Relaxed point defects in AsSbI6 (R3)

Each is one defect in a periodic cell, named by the atoms that it adds and removes. Nearby atoms may have rearranged, and its site needn't be the most stable one. Unless it was free, the lattice is the bulk crystal's, which may come from another functional.

As in place of one I atom (As7I35Sb6, charge -1, atomic moments summing to 0.5 μB), loosely relaxed in r2SCAN+rVV10:
48
Lattice="3.6491 10.5339 -6.7931 10.9472 2.1068 6.7931 10.9472 -2.1068 -6.7931" pbc="T T T"
I 12.343 8.512 -11.914
As 14.822 8.658 -10.244
I 13.237 2.048 -8.432
I 9.809 4.109 -8.437
I 13.349 6.281 -8.362
I 9.63 8.366 -8.446
I 16.914 8.379 -8.391
I 12.076 8.438 -5.171
I 8.456 2.171 -5.106
I 15.599 2.154 -5.137
I 19.535 4.244 -5.088
I 5.01 4.256 -5.09
I 8.493 6.233 -5.085
I 15.788 6.213 -5.118
I 4.827 8.541 -5.099
I 19.389 8.481 -5.054
I 8.584 10.59 -5.062
I 15.921 10.576 -5.103
As 12.166 -0.224 -4.998
I 12.205 4.189 -5.034
Sb 7.382 0.019 -3.467
Sb 14.4 -0.05 -3.517
Sb 10.953 6.357 -3.452
Sb 18.196 6.28 -3.447
As 14.536 4.165 -3.254
As 7.23 4.257 -3.256
Sb 3.564 6.474 -3.336
As 21.907 4.216 -3.221
As 18.303 10.525 -3.23
As 10.927 10.625 -3.138
I 9.92 0.018 -1.736
I 6.115 2.252 -1.655
I 16.875 4.121 -1.675
I 13.502 6.247 -1.656
I 13.315 10.449 -1.662
I 2.57 -0.062 -1.65
I 17.26 -0.096 -1.565
I 13.35 2.278 -1.64
I 20.739 2.253 -1.631
I 9.57 4.237 -1.619
I 6.174 6.248 -1.631
I 9.768 8.588 -1.608
I 17.079 8.579 -1.628
I 8.509 2.02 1.717
I 15.836 1.987 1.697
I 12.099 4.287 1.704
I 12.134 8.36 1.712
Sb 10.965 2.099 3.333
